Relaxed point defects in InGaO3 (Pna21)

Each is one defect in a periodic cell, named by the atoms that it adds and removes. Nearby atoms may have rearranged, and its site needn't be the most stable one. Unless it was free, the lattice is the bulk crystal's, which may come from another functional.

O in place of one In atom (Ga16In15O49, charge -1), loosely relaxed in r2SCAN:
80
Lattice="5.2945 9.1662 0 5.2945 -9.1662 0 5.2945 0 -9.8017" pbc="T T T"
In 6.169 0.306 -9.758
In 11.619 0.492 -9.779
In 9 -1.451 -9.734
In 11.522 6.081 -9.71
In 11.782 -3.121 -9.65
O 10.922 -1.448 -8.679
O 8.251 -3.112 -8.593
O 5.666 -1.447 -8.518
O 8.189 5.825 -8.499
O 10.518 -7.495 -8.414
O 10.518 -4.527 -8.404
O 7.929 -0.065 -8.445
O 10.517 1.738 -8.421
O 7.864 2.864 -8.425
O 13.206 2.913 -8.41
O 10.559 4.645 -8.387
O 13.041 0.003 -8.302
Ga 8.802 -7.782 -7.794
Ga 8.817 1.411 -7.81
Ga 6.169 3.164 -7.803
Ga 11.5 3.185 -7.788
Ga 9.462 -3.242 -7.056
Ga 12.171 -1.263 -7.109
Ga 9.463 5.975 -7.107
Ga 6.841 -1.371 -7.037
O 5.874 -2.866 -6.251
O 11.168 -2.786 -6.347
O 8.541 -1.723 -6.274
O 8.513 7.435 -6.24
O 6.075 -0.048 -5.97
O 11.347 -0.022 -5.975
O 8.738 1.413 -5.966
O 8.755 -7.742 -5.936
O 8.722 -4.538 -5.943
O 6.126 3.203 -5.944
O 11.426 3.168 -5.941
O 8.738 4.656 -5.935
In 6.927 -4.129 -4.953
In 4.302 -0.465 -4.964
In 9.605 -0.465 -4.963
In 6.948 5.165 -5.05
In 9.548 -6.035 -4.786
In 12.196 1.431 -4.789
In 6.88 1.462 -4.833
In 9.559 3.133 -4.85
O 5.011 1.456 -3.684
O 10.308 1.474 -3.678
O 7.679 -6.127 -3.613
O 8.014 0.063 -3.576
O 5.468 4.506 -3.574
O 5.384 -4.667 -3.52
O 8.028 -2.925 -3.528
O 5.379 -1.702 -3.518
O 10.665 -1.717 -3.527
O 2.739 0.025 -3.524
O 7.793 2.929 -3.548
O 8.027 6.24 -3.499
Ga 7.102 -1.418 -3.002
Ga 4.451 -3.198 -2.882
Ga 9.744 -3.219 -2.876
Ga 7.084 7.727 -2.901
Ga 8.852 1.572 -2.306
Ga 6.392 -6.011 -2.085
Ga 3.725 1.323 -2.108
Ga 6.332 3.293 -2.085
O 4.641 -6.315 -1.363
O 1.937 1.571 -1.353
O 7.204 1.753 -1.37
O 4.597 2.867 -1.408
O 7.129 -4.664 -1.061
O 1.804 -1.403 -1.064
O 7.408 -1.256 -1.121
O 8.937 -1.171 -1.133
O 4.591 0.009 -1.102
O 7.186 4.585 -1.06
O 4.564 5.709 -1.109
O 4.6 -3.135 -1.048
O 9.413 0.182 -0.996
In 3.653 -4.984 -0.03
In 3.635 4.142 -0.003

O in place of one In atom (Ga16In15O49, charge -3), loosely relaxed in r2SCAN:
80
Lattice="5.2945 9.1662 0 5.2945 -9.1662 0 5.2945 0 -9.8017" pbc="T T T"
In 11.686 0.58 -9.76
In 11.527 -3.198 -9.686
In 14.301 -1.548 -9.658
In 11.779 5.911 -9.696
In 8.983 -1.335 -9.647
O 8.206 5.902 -8.639
O 10.836 -1.518 -8.462
O 7.689 -0.007 -8.453
O 12.937 2.62 -8.489
O 7.747 2.915 -8.452
O 13.18 -0.112 -8.423
O 10.37 1.615 -8.352
O 10.56 4.555 -8.417
O 10.734 7.349 -8.426
O 10.505 -7.54 -8.304
O 10.489 -4.401 -8.276
O 8.043 -2.793 -8.349
Ga 11.321 -5.936 -7.803
Ga 8.643 1.428 -7.795
Ga 8.766 -7.765 -7.75
Ga 11.384 3.053 -7.717
Ga 6.886 -1.51 -7.067
Ga 9.573 5.917 -7.146
Ga 9.504 -3.238 -7.034
Ga 12.102 -1.397 -7.017
O 8.592 7.449 -6.528
O 8.611 -1.689 -6.202
O 5.899 -2.936 -6.148
O 11.2 -2.862 -6.141
O 8.652 -4.545 -5.988
O 8.696 1.396 -5.959
O 6.087 3.135 -5.951
O 8.75 4.616 -6.016
O 8.795 -7.797 -5.879
O 6.034 -0.196 -5.941
O 11.436 -0.055 -5.922
O 11.376 3.117 -5.88
In 4.268 -0.78 -4.949
In 9.645 -0.468 -4.904
In 6.861 1.346 -4.859
In 7.028 5.054 -4.889
In 9.55 -6.006 -4.844
In 6.938 -4.139 -4.828
In 9.534 3.11 -4.807
In 12.251 1.417 -4.735
O 8.294 6.736 -4.024
O 7.67 3.056 -3.763
O 7.656 -6.004 -3.676
O 10.301 1.389 -3.725
O 5.361 4.517 -3.564
O 8.089 -2.902 -3.468
O 10.75 -1.679 -3.469
O 8.028 0.009 -3.521
O 5.177 1.704 -3.519
O 5.296 -4.674 -3.43
O 5.437 -1.766 -3.441
O 2.853 0.125 -3.44
Ga 9.808 -3.161 -2.86
Ga 4.294 -3.205 -2.771
Ga 7.109 -1.446 -2.801
Ga 7.184 7.719 -2.842
O 7.628 5.417 -2.39
Ga 6.376 3.075 -2.275
Ga 6.451 -5.923 -2.109
Ga 3.897 1.35 -2.086
Ga 9.115 1.303 -2.099
O 7.364 1.644 -1.48
O 2.248 1.787 -1.355
O 4.995 -6.653 -1.272
O 4.783 2.89 -1.257
O 7.257 4.507 -1.292
O 7.195 -4.562 -1.128
O 9.814 -0.098 -1.071
O 4.5 -2.917 -0.987
O 7.175 -1.432 -0.971
O 1.84 -1.343 -1
O 4.658 0.079 -1.006
O 4.622 5.934 -1.032
In 0.915 0.717 -0.175
In 3.623 4.132 -0.032

O in place of one In atom (Ga16In15O49, charge -2, atomic moments summing to 0.9 μB), loosely relaxed in r2SCAN:
80
Lattice="5.2945 9.1662 0 5.2945 -9.1662 0 5.2945 0 -9.8017" pbc="T T T"
In 11.527 -3.195 -9.699
In 14.285 -1.548 -9.694
In 8.975 -1.317 -9.673
In 11.694 0.579 -9.728
In 11.726 5.994 -9.647
O 8.202 5.932 -8.626
O 10.822 -1.511 -8.491
O 7.672 0.001 -8.466
O 12.875 2.491 -8.544
O 7.709 2.917 -8.494
O 8.034 -2.773 -8.38
O 13.192 -0.184 -8.374
O 10.328 1.642 -8.392
O 10.549 4.575 -8.41
O 10.675 7.387 -8.379
O 10.486 -7.521 -8.313
O 10.468 -4.381 -8.301
Ga 11.294 -5.916 -7.822
Ga 8.615 1.449 -7.812
Ga 8.765 -7.798 -7.75
Ga 11.367 3.052 -7.742
Ga 9.504 -3.208 -7.064
Ga 6.892 -1.468 -7.075
Ga 9.579 5.936 -7.136
Ga 12.111 -1.387 -7.038
O 8.533 7.365 -6.348
O 11.184 -2.833 -6.164
O 8.608 -1.679 -6.224
O 5.915 -2.903 -6.15
O 8.686 -4.54 -6.018
O 6.054 -0.137 -5.982
O 11.445 -0.027 -5.964
O 8.717 1.426 -5.979
O 6.105 3.163 -5.964
O 8.773 4.604 -6.031
O 8.819 -7.779 -5.886
O 11.399 3.137 -5.907
In 4.305 -0.686 -4.994
In 9.665 -0.451 -4.952
In 7.032 5.062 -4.977
In 6.976 -4.131 -4.876
In 6.903 1.381 -4.885
In 9.578 -5.972 -4.84
In 12.26 1.441 -4.771
In 9.56 3.125 -4.81
O 7.688 -5.993 -3.703
O 10.327 1.406 -3.746
O 7.694 3.099 -3.733
O 8.154 6.477 -3.697
O 8.057 0.021 -3.575
O 5.347 -4.655 -3.456
O 8.095 -2.898 -3.476
O 5.451 -1.693 -3.502
O 10.739 -1.646 -3.482
O 2.875 0.09 -3.506
O 5.186 1.694 -3.55
O 5.446 4.55 -3.538
Ga 9.819 -3.145 -2.878
Ga 4.451 -3.144 -2.824
Ga 7.14 -1.411 -2.831
Ga 7.148 7.812 -2.843
Ga 6.348 2.95 -2.328
Ga 6.459 -5.918 -2.134
Ga 3.892 1.343 -2.094
Ga 9.125 1.298 -2.129
O 7.661 5.19 -1.671
O 7.344 1.534 -1.537
O 2.216 1.752 -1.432
O 4.981 -6.63 -1.302
O 4.748 2.895 -1.309
O 7.201 -4.568 -1.131
O 9.811 -0.089 -1.078
O 4.498 -2.918 -1.036
O 7.163 -1.442 -0.998
O 1.816 -1.308 -1.006
O 4.671 0.08 -1.026
O 4.648 5.936 -1.04
O 7.129 4.156 -0.944
In 0.899 0.754 -0.178
In 3.628 4.139 -0.03

Ga in place of one O atom (Ga17In16O47, charge +3), loosely relaxed in r2SCAN:
80
Lattice="5.2945 9.1662 0 5.2945 -9.1662 0 5.2945 0 -9.8017" pbc="T T T"
In 8.986 -5.079 -9.796
In 11.613 -3.096 -9.757
In 8.836 -1.473 -9.793
In 6.317 1.103 -9.778
In 14.356 -1.375 -9.719
In 11.598 5.898 -9.602
O 7.699 2.715 -8.569
O 8.14 -3.055 -8.544
O 7.688 -0.067 -8.516
O 10.531 -4.459 -8.374
O 13.333 -2.795 -8.389
O 10.654 -1.681 -8.424
O 13.111 -0.022 -8.435
O 13.051 2.908 -8.434
O 10.368 4.565 -8.412
O 10.686 7.408 -8.388
O 10.365 -7.347 -8.308
O 10.468 1.581 -8.348
Ga 8.735 1.302 -7.786
Ga 11.348 3.12 -7.764
Ga 8.672 -7.696 -7.707
Ga 6.122 3.245 -7.699
Ga 12.217 -1.447 -7.308
Ga 9.582 -3.082 -7.074
Ga 6.818 -1.401 -7.041
Ga 9.507 6.023 -7.032
O 8.58 -1.626 -6.323
O 5.901 -2.878 -6.177
O 11.353 -2.834 -6.051
O 8.708 4.585 -6.1
O 8.496 7.519 -6.061
O 8.827 -4.441 -5.99
O 6.11 -0.028 -5.99
O 8.75 1.415 -5.953
O 8.704 -7.75 -5.877
O 6.095 3.086 -5.886
O 11.419 3.135 -5.935
O 11.484 -0.26 -5.829
In 7.018 -4.109 -4.957
In 4.405 -0.382 -4.877
In 9.537 -0.422 -4.942
In 9.586 3.178 -4.855
In 6.994 4.773 -4.908
In 9.521 -5.993 -4.807
In 6.935 1.392 -4.752
In 12.191 1.456 -4.736
Ga 7.043 7.53 -4.687
O 7.659 -5.944 -3.729
O 4.958 1.423 -3.663
O 10.303 1.477 -3.695
O 7.711 3.065 -3.658
O 7.925 6.207 -3.605
O 5.352 -4.632 -3.486
O 8.07 -2.876 -3.499
O 5.354 -1.662 -3.452
O 2.489 -0.179 -3.543
O 8.05 0.036 -3.452
O 10.766 -1.662 -3.444
O 5.383 4.451 -3.438
Ga 9.774 -3.193 -2.87
Ga 4.343 -3.139 -2.919
Ga 7.081 -1.449 -2.843
Ga 6.448 -5.794 -2.216
Ga 9.185 1.316 -2.131
Ga 3.909 1.358 -2.077
Ga 6.536 3.26 -2.096
Ga 6.705 8.138 -2.035
O 2.158 1.758 -1.581
O 7.52 1.739 -1.347
O 4.906 -6.408 -1.222
O 10.19 -0.03 -1.152
O 4.898 2.764 -1.239
O 7.236 -4.586 -1.052
O 4.469 -3.193 -1.062
O 7.266 4.583 -1.06
O 7.179 -1.345 -0.991
O 4.549 -0.012 -1.037
O 4.5 5.992 -1.007
In 6.299 0.592 -0.094
In 3.657 4.01 -0.094

Ga in place of one O atom (Ga17In16O47, charge +5), loosely relaxed in r2SCAN:
80
Lattice="5.2945 9.1662 0 5.2945 -9.1662 0 5.2945 0 -9.8017" pbc="T T T"
In 11.599 5.979 -9.773
In 8.92 -1.426 -9.686
In 14.279 -1.379 -9.667
O 8.19 -3.237 -8.667
O 10.342 -7.816 -8.471
O 13.098 2.823 -8.517
O 10.415 4.542 -8.498
O 10.75 -4.585 -8.399
O 10.613 -1.84 -8.44
O 12.979 -0.141 -8.353
O 7.719 0.005 -8.423
O 10.46 1.623 -8.395
O 10.672 7.371 -8.362
O 7.779 3.055 -8.272
O 13.321 -2.865 -8.186
Ga 11.188 -6.353 -7.926
Ga 13.933 1.349 -7.761
Ga 11.417 3.119 -7.811
Ga 8.752 1.415 -7.74
Ga 9.491 -3.197 -7.178
Ga 11.937 -1.334 -7.22
Ga 7.198 4.809 -7.199
Ga 9.852 5.879 -7.238
Ga 6.817 -1.3 -6.979
O 8.6 -1.677 -6.408
O 11.436 -3.035 -6.263
O 8.795 -4.493 -6.054
O 5.944 -2.805 -6.11
O 6.161 3.212 -6.117
O 11.379 3.227 -5.983
O 8.686 4.872 -6.036
O 8.741 -7.808 -5.928
O 6.077 0.038 -5.948
O 8.86 1.467 -5.906
O 11.454 -0.2 -5.842
In 9.596 -5.966 -4.875
In 7.076 -4.095 -4.908
In 9.606 -0.605 -4.937
In 7.013 1.544 -4.842
In 12.167 1.516 -4.843
In 9.564 3.293 -4.837
In 4.445 -0.228 -4.698
In 6.925 5.31 -4.455
O 7.661 3.332 -3.783
O 7.719 -5.956 -3.742
O 5.122 1.595 -3.676
O 8.262 6.667 -3.678
O 8.111 -2.706 -3.587
O 10.814 -1.865 -3.56
O 5.396 -4.54 -3.531
O 8.192 0.176 -3.533
O 10.49 1.8 -3.519
O 5.502 -1.513 -3.435
O 2.741 0.239 -3.431
O 5.285 4.5 -3.404
Ga 4.57 -3.014 -2.904
Ga 9.674 -3.156 -2.762
Ga 7.21 -1.26 -2.844
Ga 7.117 7.897 -2.834
Ga 6.357 -5.888 -2.259
Ga 6.442 3.253 -2.197
Ga 3.806 1.368 -2.134
Ga 9.18 1.397 -2.116
O 7.445 1.781 -1.489
O 2.2 1.948 -1.274
O 4.881 2.72 -1.271
O 7.199 4.66 -1.267
O 4.802 -6.306 -1.19
O 7.226 -4.53 -1.217
O 9.885 -0.035 -1.161
O 4.458 -3.128 -1.081
O 4.51 0.007 -1.07
O 1.781 -1.368 -0.999
O 7.15 -1.291 -0.98
O 4.37 5.977 -0.924
In 1.039 0.575 -0.227
In 6.254 0.697 -0.194
In 3.571 3.887 -0.225
In 3.591 -4.999 -0.12
In 6.318 -3.094 -0.101

Ga in place of one O atom (Ga17In16O47, charge -1), loosely relaxed in r2SCAN:
80
Lattice="5.2945 9.1662 0 5.2945 -9.1662 0 5.2945 0 -9.8017" pbc="T T T"
In 11.622 0.443 -9.8
In 11.626 -3.099 -9.688
In 14.288 -1.452 -9.706
In 8.976 -1.346 -9.698
In 11.636 6.078 -9.672
O 5.529 -1.47 -8.568
O 10.884 -1.393 -8.566
O 10.47 -7.407 -8.475
O 10.509 1.708 -8.454
O 7.847 2.954 -8.454
O 8.177 6.092 -8.531
O 10.448 -4.475 -8.443
O 13.209 -0.091 -8.365
O 7.813 0.036 -8.446
O 13.118 2.816 -8.402
O 10.457 4.638 -8.378
O 8.101 -2.723 -8.326
Ga 8.792 1.47 -7.85
Ga 8.815 -7.765 -7.755
Ga 6.137 3.233 -7.849
Ga 11.433 3.171 -7.779
Ga 6.924 -1.413 -7.123
Ga 12.127 -1.36 -7.058
Ga 9.473 5.914 -7.055
Ga 9.431 -3.174 -6.996
O 11.177 -2.869 -6.328
O 5.861 -2.839 -6.266
O 8.472 7.355 -6.187
O 8.608 -4.568 -6.098
O 8.541 -1.689 -6.104
O 6.056 -0.055 -6.094
O 11.418 -0.022 -6.001
O 8.79 1.412 -6.024
O 6.056 3.165 -6.024
O 8.705 4.63 -5.964
O 8.81 -7.785 -5.908
O 11.393 3.171 -5.94
In 4.343 -0.546 -5.062
In 6.935 -4.076 -4.961
In 9.651 -0.414 -4.951
In 6.921 1.411 -4.972
In 6.917 5.023 -5.015
In 9.512 -5.986 -4.885
In 12.225 1.434 -4.807
In 9.566 3.125 -4.828
O 7.709 3.009 -3.842
O 5.222 4.661 -3.787
O 7.669 -6.052 -3.713
O 10.335 1.397 -3.75
O 5.39 -1.655 -3.581
O 2.847 0.018 -3.573
O 8.02 0.075 -3.555
O 5.166 1.68 -3.579
O 5.383 -4.633 -3.507
O 7.967 -2.882 -3.503
O 10.725 -1.679 -3.543
O 7.977 6.11 -3.235
Ga 9.7 -3.119 -2.906
Ga 7.088 -1.371 -2.876
Ga 7.096 7.811 -2.857
Ga 4.546 -3.123 -2.847
Ga 6.226 2.896 -2.326
Ga 6.482 -5.947 -2.162
Ga 9.062 1.267 -2.205
Ga 3.767 1.303 -2.139
Ga 7.353 4.818 -1.732
O 2.079 1.681 -1.456
O 4.876 -6.547 -1.403
O 7.357 1.615 -1.396
O 4.582 2.845 -1.358
O 4.6 -2.902 -1.053
O 1.879 -1.188 -1.056
O 4.606 0.048 -1.109
O 9.817 -0.043 -1.141
O 4.332 6.008 -1.073
O 7.107 -4.636 -1.038
O 7.156 -1.391 -1.042
In 3.742 -5.269 -0.117
In 0.941 0.554 -0.109
In 3.635 4.169 -0.078

Ga in place of one O atom (Ga17In16O47, charge +4, atomic moments summing to 0.7 μB), loosely relaxed in r2SCAN:
80
Lattice="5.2945 9.1662 0 5.2945 -9.1662 0 5.2945 0 -9.8017" pbc="T T T"
In 11.662 -3.122 -9.765
In 8.96 -1.507 -9.676
In 14.368 -1.377 -9.735
In 11.628 5.953 -9.626
In 6.35 0.678 -9.468
O 5.702 -1.355 -8.716
O 10.854 -1.488 -8.58
O 8.18 -3.094 -8.504
O 7.781 2.732 -8.494
O 10.393 -7.243 -8.446
O 13.418 -2.803 -8.353
O 13.21 -0.03 -8.427
O 10.559 1.677 -8.35
O 13.134 2.994 -8.388
O 10.384 4.65 -8.41
O 10.556 -4.401 -8.313
O 7.967 -0.088 -8.324
Ga 8.737 -7.661 -7.778
Ga 11.424 3.225 -7.79
Ga 8.869 1.415 -7.705
Ga 6.177 3.265 -7.705
Ga 12.271 -1.448 -7.279
Ga 6.906 -1.407 -7.076
Ga 9.582 -3.267 -6.946
Ga 9.416 5.892 -6.94
O 5.868 -2.861 -6.356
O 8.576 -1.799 -6.239
O 6.154 -0.023 -6.073
O 8.681 4.466 -6.053
O 11.34 -2.87 -6.047
O 8.496 7.465 -6.009
O 8.797 -7.76 -5.949
O 8.747 -4.561 -5.908
O 11.494 -0.301 -5.86
O 8.843 1.409 -5.861
O 6.076 3.077 -5.878
O 11.402 3.213 -5.94
In 6.977 -4.008 -4.96
In 9.527 -0.487 -4.982
In 12.226 1.486 -5.001
In 4.453 -0.389 -4.939
In 6.984 4.734 -4.863
In 6.927 1.385 -4.784
In 9.617 3.148 -4.753
In 9.514 -6.035 -4.699
Ga 7.075 7.512 -4.59
O 4.965 1.36 -3.673
O 7.653 -6.18 -3.599
O 2.476 -0.096 -3.597
O 10.454 1.301 -3.621
O 7.758 2.955 -3.57
O 7.956 6.154 -3.611
O 5.408 -4.602 -3.531
O 8.097 -2.882 -3.486
O 5.404 -1.714 -3.539
O 8.046 0.061 -3.46
O 10.754 -1.571 -3.449
O 5.396 4.465 -3.411
Ga 4.356 -3.128 -2.904
Ga 7.1 -1.44 -2.855
Ga 9.816 -3.148 -2.841
Ga 11.446 0.048 -2.502
Ga 6.369 -5.876 -2.193
Ga 3.765 1.278 -2.136
Ga 8.929 1.431 -2.131
Ga 6.406 3.218 -2.032
O 4.663 -6.271 -1.456
O 1.898 1.406 -1.493
O 4.666 2.767 -1.363
O 7.299 1.692 -1.271
O 10.043 0.088 -1.188
O 4.494 -3.197 -1.054
O 4.469 -0.049 -1.076
O 7.167 -4.726 -0.983
O 7.212 -1.402 -1.016
O 7.194 4.542 -1.032
O 4.491 6.006 -0.986
In 3.66 4.017 -0.061
In 3.691 -5.042 -0.01
In 6.226 0.417 -0.012

In in place of one O atom (Ga16In17O47, charge +3), loosely relaxed in r2SCAN:
80
Lattice="5.2945 9.1662 0 5.2945 -9.1662 0 5.2945 0 -9.8017" pbc="T T T"
In 8.97 -5.053 -9.781
In 11.604 -3.105 -9.783
In 6.275 1.13 -9.756
In 8.871 -1.467 -9.712
In 14.345 -1.387 -9.716
In 11.603 5.895 -9.575
O 7.686 2.734 -8.567
O 8.182 -3.125 -8.544
O 10.704 -1.602 -8.505
O 7.661 -0.055 -8.495
O 10.535 -4.433 -8.359
O 13.334 -2.832 -8.418
O 13.125 -0.026 -8.436
O 10.446 1.584 -8.359
O 13.035 2.914 -8.436
O 10.361 4.576 -8.394
O 10.68 7.4 -8.371
O 10.356 -7.31 -8.286
Ga 8.715 1.317 -7.785
Ga 11.332 3.111 -7.773
Ga 8.662 -7.684 -7.714
Ga 6.123 3.275 -7.677
Ga 12.218 -1.449 -7.341
Ga 9.549 -3.137 -7.039
Ga 6.786 -1.389 -7.012
Ga 9.497 6.017 -7.025
O 8.568 -1.634 -6.358
O 5.885 -2.877 -6.159
O 11.335 -2.851 -6.103
O 8.686 4.591 -6.08
O 8.475 7.504 -6.094
O 8.789 -4.464 -5.961
O 6.082 -0.02 -5.97
O 8.718 1.418 -5.95
O 8.689 -7.736 -5.888
O 11.443 -0.252 -5.886
O 6.08 3.101 -5.868
O 11.384 3.132 -5.942
In 9.503 -0.421 -4.96
In 6.975 -4.129 -4.941
In 4.37 -0.378 -4.876
In 6.973 4.781 -4.886
In 9.498 -6.009 -4.791
In 12.161 1.454 -4.767
In 9.558 3.165 -4.849
In 6.906 1.403 -4.732
Ga 6.996 7.539 -4.75
O 7.624 -5.96 -3.724
O 2.512 -0.176 -3.678
O 10.284 1.473 -3.684
O 10.69 -1.695 -3.554
O 4.942 1.439 -3.64
O 7.694 3.072 -3.641
O 7.89 6.246 -3.592
O 5.316 -4.641 -3.484
O 8.018 -2.892 -3.498
O 5.327 -1.665 -3.458
O 8.022 0.035 -3.462
O 5.362 4.451 -3.442
Ga 9.728 -3.202 -2.892
Ga 4.325 -3.139 -2.917
Ga 7.053 -1.448 -2.852
Ga 6.41 -5.823 -2.222
Ga 9.137 1.322 -2.119
Ga 6.5 3.256 -2.08
Ga 3.899 1.401 -2.047
In 6.787 8.059 -1.97
O 2.098 1.674 -1.614
O 7.452 1.719 -1.353
O 4.867 -6.402 -1.215
O 4.837 2.822 -1.238
O 7.208 -4.619 -1.059
O 4.458 -3.189 -1.064
O 10.111 0.002 -1.101
O 7.244 4.581 -1.058
O 7.172 -1.362 -1.005
O 4.516 0.003 -1.035
O 4.498 6.004 -1.024
In 6.279 0.532 -0.075
In 3.633 4.069 -0.067

In in place of one O atom (Ga16In17O47, charge +5), loosely relaxed in r2SCAN:
80
Lattice="5.2945 9.1662 0 5.2945 -9.1662 0 5.2945 0 -9.8017" pbc="T T T"
In 11.629 -3.111 -9.779
In 14.323 -1.38 -9.734
In 9.01 -1.46 -9.647
In 11.569 5.868 -9.561
In 6.279 0.761 -9.355
O 5.741 -1.339 -8.859
O 10.845 -1.47 -8.577
O 10.29 -7.116 -8.474
O 8.068 -2.911 -8.467
O 7.712 2.752 -8.466
O 13.39 -2.81 -8.378
O 7.961 -0.062 -8.351
O 13.168 -0.006 -8.432
O 13.077 3.061 -8.376
O 10.314 4.609 -8.377
O 10.467 -4.349 -8.33
O 10.533 1.671 -8.328
Ga 8.659 -7.621 -7.788
Ga 8.833 1.449 -7.703
Ga 11.379 3.212 -7.732
Ga 6.121 3.34 -7.698
Ga 12.261 -1.42 -7.297
Ga 6.937 -1.423 -7.163
Ga 9.571 -3.251 -6.913
Ga 9.361 5.881 -6.941
O 5.835 -2.843 -6.455
O 8.536 -1.822 -6.177
O 6.139 -0.021 -6.168
O 11.358 -2.904 -6.084
O 8.774 -7.754 -5.967
O 8.68 4.452 -6.028
O 8.494 7.454 -6.047
O 8.711 -4.54 -5.88
O 11.477 -0.322 -5.858
O 8.816 1.415 -5.871
O 6.052 3.088 -5.888
O 11.439 3.213 -5.882
In 6.935 -3.88 -5.005
In 9.513 -0.467 -4.994
In 4.465 -0.4 -4.968
In 12.225 1.448 -4.983
In 6.907 1.371 -4.818
In 6.978 4.702 -4.84
In 9.493 -6.054 -4.734
In 9.627 3.14 -4.732
Ga 7.082 7.456 -4.648
O 2.559 -0.172 -3.676
O 10.411 1.324 -3.663
O 5 1.353 -3.701
O 5.433 -1.776 -3.614
O 7.752 2.931 -3.564
O 7.962 6.127 -3.609
O 5.472 -4.619 -3.527
O 10.708 -1.711 -3.537
O 8.028 0.054 -3.463
O 7.79 -6.436 -3.418
O 8.048 -2.937 -3.433
O 5.378 4.412 -3.406
Ga 4.371 -3.156 -2.911
Ga 7.089 -1.446 -2.855
Ga 9.77 -3.224 -2.841
In 11.459 -0.091 -2.409
Ga 6.382 -5.911 -2.174
Ga 3.725 1.371 -2.192
Ga 8.872 1.454 -2.162
Ga 6.388 3.241 -2.033
O 4.647 -6.258 -1.509
O 1.908 1.408 -1.333
O 4.678 2.768 -1.315
O 7.285 1.743 -1.243
O 4.409 -0.03 -1.13
O 9.887 0.165 -1.072
O 7.128 -4.737 -0.959
O 4.441 -3.17 -1.046
O 7.157 -1.388 -1.018
O 7.196 4.581 -1.041
O 4.483 5.997 -0.983
In 3.617 3.999 -0.05
In 3.681 -5.097 -0.045
In 6.18 0.457 -0.05

In in place of one O atom (Ga16In17O47, charge +4, atomic moments summing to 0.6 μB), loosely relaxed in r2SCAN:
80
Lattice="5.2945 9.1662 0 5.2945 -9.1662 0 5.2945 0 -9.8017" pbc="T T T"
In 11.583 -3.107 -9.795
In 8.921 -1.435 -9.735
In 14.289 -1.387 -9.729
In 11.581 5.967 -9.618
In 6.254 0.699 -9.381
O 5.635 -1.341 -8.715
O 10.789 -1.48 -8.612
O 8.061 -2.898 -8.463
O 7.737 2.805 -8.453
O 10.306 -7.19 -8.431
O 13.366 -2.831 -8.395
O 13.128 -0.006 -8.441
O 10.504 1.719 -8.36
O 13.071 3.019 -8.397
O 10.359 4.675 -8.383
O 10.439 -4.376 -8.345
O 7.931 -0.052 -8.324
Ga 8.653 -7.644 -7.766
Ga 8.818 1.462 -7.703
Ga 11.38 3.238 -7.74
Ga 6.108 3.314 -7.724
Ga 12.235 -1.427 -7.332
Ga 6.948 -1.421 -7.111
Ga 9.399 5.91 -6.951
Ga 9.563 -3.229 -6.947
O 5.859 -2.842 -6.378
O 8.578 -1.793 -6.177
O 11.373 -2.912 -6.127
O 6.156 -0.041 -6.083
O 8.503 7.472 -6.09
O 8.763 -7.755 -5.951
O 8.739 4.467 -6.03
O 8.722 -4.532 -5.9
O 11.474 -0.314 -5.899
O 8.818 1.422 -5.867
O 6.054 3.078 -5.912
O 11.452 3.189 -5.886
In 6.945 -3.941 -4.985
In 9.541 -0.445 -4.962
In 4.456 -0.399 -4.936
In 12.219 1.422 -4.921
In 6.999 4.692 -4.886
In 9.501 -6.054 -4.759
In 6.914 1.38 -4.788
In 9.641 3.115 -4.722
Ga 7.079 7.452 -4.7
O 2.565 -0.195 -3.722
O 4.999 1.385 -3.677
O 7.97 6.129 -3.65
O 5.411 -1.766 -3.567
O 10.717 -1.737 -3.584
O 10.441 1.286 -3.62
O 7.747 2.972 -3.599
O 5.473 -4.647 -3.505
O 7.804 -6.397 -3.426
O 8.048 -2.939 -3.444
O 8.036 0.052 -3.448
O 5.393 4.415 -3.434
Ga 4.363 -3.175 -2.926
Ga 9.776 -3.231 -2.867
Ga 7.089 -1.451 -2.86
Ga 3.725 1.466 -2.161
In 6.348 8.817 -2.243
Ga 6.381 -5.952 -2.138
Ga 8.941 1.388 -2.148
Ga 6.4 3.248 -2.056
O 4.641 -6.285 -1.465
O 1.897 1.475 -1.345
O 7.297 1.729 -1.293
O 4.682 2.85 -1.311
O 4.408 -3.183 -1.064
O 4.399 0.048 -1.124
O 9.902 0.106 -1.084
O 7.122 -4.72 -0.963
O 7.136 -1.385 -1.024
O 7.173 4.583 -1.036
O 4.472 6.021 -1.008
In 3.648 -5.096 -0.052
In 6.172 0.479 -0.059
In 3.615 4.062 -0.023
